Relaxed structures from a DFT study of NH3 adsorbed on Si(111), with one H on each top Si atom

They can include metastable forms and reference structures, such as a clean host or a free molecule. Learned potentials proposed many of the starting structures, and made any amorphous part.

A slab (H21NSi54), relaxed in r2SCAN+rVV10 with the first 27 atoms held:
76
Lattice="11.531 0 0 -5.7655 9.9862 0 0 0 27" pbc="T T F"
H 1.922 1.11 5
H 5.766 1.11 5
H 9.609 1.11 5
H 0 4.438 5
H 3.844 4.438 5
H 7.687 4.438 5
H -1.922 7.767 5
H 1.922 7.767 5
H 5.766 7.767 5
Si 1.922 1.11 6.496
Si 5.766 1.11 6.496
Si 9.609 1.11 6.496
Si 0 4.438 6.496
Si 3.844 4.438 6.496
Si 7.687 4.438 6.496
Si -1.922 7.767 6.496
Si 1.922 7.767 6.496
Si 5.766 7.767 6.496
Si 0 0 7.28
Si 3.844 0 7.28
Si 7.687 0 7.28
Si -1.922 3.329 7.28
Si 1.922 3.329 7.28
Si 5.766 3.329 7.28
Si -3.844 6.657 7.28
Si 0 6.657 7.28
Si 3.844 6.657 7.28
Si 0 0 9.629
Si 3.843 0.005 9.63
Si 7.689 0.005 9.63
Si 1.926 3.325 9.63
Si 5.766 3.329 9.637
Si 9.606 3.325 9.63
Si 0.001 6.657 9.615
Si 3.849 6.656 9.63
Si 7.682 6.656 9.63
Si 0.001 2.219 10.415
Si 3.848 2.22 10.438
Si 7.685 2.22 10.438
Si -1.918 5.549 10.393
Si 1.92 5.549 10.394
Si 5.766 5.544 10.438
Si -3.843 8.876 10.415
Si 0.001 8.873 10.394
Si 3.845 8.876 10.415
Si -1.918 5.549 12.733
Si 1.921 5.549 12.734
Si 0.001 8.874 12.733
Si 0.001 2.22 12.767
Si 3.849 2.221 12.801
Si 7.685 2.221 12.802
Si 5.767 5.542 12.802
Si -3.841 8.875 12.767
Si 3.844 8.875 12.767
Si 1.92 1.107 13.533
Si 5.767 1.084 13.542
Si 9.615 1.107 13.534
Si 0.002 4.446 13.508
Si 3.824 4.45 13.542
Si 7.711 4.45 13.542
Si -1.913 7.762 13.508
Si 1.916 7.762 13.508
Si 5.767 7.77 13.533
H 5.767 0.937 15.026
H 1.906 1.098 15.031
H 9.629 1.098 15.031
H 0.002 4.461 15.005
H 3.697 4.522 15.026
H 7.84 4.524 15.026
H -1.9 7.754 15.004
H 1.904 7.755 15.005
H 5.768 7.787 15.031
N 5.772 3.329 16.184
H 4.957 2.859 16.563
H 6.586 2.859 16.563
H 5.772 4.27 16.563

A slab (H21NSi54), relaxed in r2SCAN+rVV10 with the first 27 atoms held:
76
Lattice="11.531 0 0 -5.7655 9.9862 0 0 0 27" pbc="T T F"
H 1.922 1.11 5
H 5.766 1.11 5
H 9.609 1.11 5
H 0 4.438 5
H 3.844 4.438 5
H 7.687 4.438 5
H -1.922 7.767 5
H 1.922 7.767 5
H 5.766 7.767 5
Si 1.922 1.11 6.496
Si 5.766 1.11 6.496
Si 9.609 1.11 6.496
Si 0 4.438 6.496
Si 3.844 4.438 6.496
Si 7.687 4.438 6.496
Si -1.922 7.767 6.496
Si 1.922 7.767 6.496
Si 5.766 7.767 6.496
Si 0 0 7.28
Si 3.844 0 7.28
Si 7.687 0 7.28
Si -1.922 3.329 7.28
Si 1.922 3.329 7.28
Si 5.766 3.329 7.28
Si -3.844 6.657 7.28
Si 0 6.657 7.28
Si 3.844 6.657 7.28
Si 0 0 9.628
Si 3.845 -0.001 9.627
Si 7.687 -0.001 9.627
Si -1.921 3.329 9.628
Si 1.922 3.329 9.628
Si 5.766 3.336 9.633
Si 0 6.658 9.627
Si 3.851 6.653 9.633
Si 7.681 6.653 9.633
Si 0.001 2.219 10.414
Si 3.846 2.218 10.409
Si 7.687 2.218 10.409
Si -1.921 5.549 10.41
Si 1.923 5.549 10.409
Si -3.842 8.875 10.409
Si 0.001 8.876 10.416
Si 3.843 8.875 10.409
Si 5.766 5.547 10.456
Si 0.001 2.219 12.766
Si 3.843 2.219 12.757
Si 7.69 2.219 12.758
Si -1.921 5.546 12.758
Si 1.923 5.546 12.758
Si 5.767 5.547 12.828
Si -3.844 8.877 12.757
Si 0.001 8.876 12.768
Si 3.846 8.877 12.757
Si 1.926 1.107 13.521
Si 5.767 1.112 13.522
Si 9.609 1.107 13.521
Si 0.002 4.44 13.521
Si 3.83 4.429 13.54
Si 7.704 4.429 13.541
Si -1.923 7.764 13.522
Si 1.926 7.764 13.522
Si 5.767 7.784 13.54
H 1.929 1.105 15.018
H 5.767 1.117 15.019
H 9.605 1.105 15.018
H 0.002 4.444 15.018
H 3.756 4.385 15.03
H 7.778 4.386 15.031
H -1.928 7.762 15.019
H 1.931 7.762 15.019
H 5.768 7.87 15.03
N 5.762 5.55 16.591
H 5.757 4.613 16.978
H 4.945 6.023 16.961
H 6.571 6.022 16.978

A slab (H21NSi54), relaxed in r2SCAN+rVV10 with the first 27 atoms held:
76
Lattice="11.531 0 0 -5.7655 9.9862 0 0 0 27" pbc="T T F"
H 1.922 1.11 5
H 5.766 1.11 5
H 9.609 1.11 5
H 0 4.438 5
H 3.844 4.438 5
H 7.687 4.438 5
H -1.922 7.767 5
H 1.922 7.767 5
H 5.766 7.767 5
Si 1.922 1.11 6.496
Si 5.766 1.11 6.496
Si 9.609 1.11 6.496
Si 0 4.438 6.496
Si 3.844 4.438 6.496
Si 7.687 4.438 6.496
Si -1.922 7.767 6.496
Si 1.922 7.767 6.496
Si 5.766 7.767 6.496
Si 0 0 7.28
Si 3.844 0 7.28
Si 7.687 0 7.28
Si -1.922 3.329 7.28
Si 1.922 3.329 7.28
Si 5.766 3.329 7.28
Si -3.844 6.657 7.28
Si 0 6.657 7.28
Si 3.844 6.657 7.28
Si 3.844 -0.001 9.629
Si -1.921 3.329 9.629
Si 1.922 3.329 9.628
Si 5.766 3.329 9.629
Si -3.844 6.657 9.629
Si 0.001 6.657 9.629
Si 3.844 6.658 9.629
Si -5.766 9.985 9.629
Si 1.922 9.985 9.63
Si 0.001 2.219 10.414
Si 3.844 2.219 10.413
Si 7.688 2.219 10.414
Si -1.921 5.548 10.417
Si 1.923 5.547 10.415
Si 5.766 5.548 10.417
Si -3.843 8.876 10.416
Si 0.001 8.876 10.417
Si 3.844 8.876 10.419
Si 0.003 2.22 12.764
Si 3.843 2.22 12.764
Si 7.688 2.22 12.766
Si -1.92 5.547 12.768
Si 1.923 5.549 12.765
Si 5.766 5.548 12.769
Si -3.843 8.874 12.767
Si 0.005 8.872 12.769
Si 3.841 8.871 12.772
Si 1.923 1.108 13.527
Si 5.765 1.108 13.521
Si 9.613 1.108 13.522
Si 0.003 4.438 13.529
Si 3.844 4.438 13.529
Si 7.689 4.438 13.529
Si -1.92 7.767 13.53
Si 1.923 7.761 13.542
Si 5.767 7.766 13.533
H 1.924 1.11 15.023
H 5.759 1.121 15.018
H 9.621 1.121 15.019
H 0.003 4.435 15.024
H 3.844 4.434 15.024
H 7.689 4.434 15.025
H -1.92 7.767 15.026
H 1.923 7.762 15.035
H 5.769 7.766 15.028
H 7.968 0.395 16.531
H 0.788 9.745 17.004
N 1.79 9.683 17.139
H 7.738 0.001 18.089
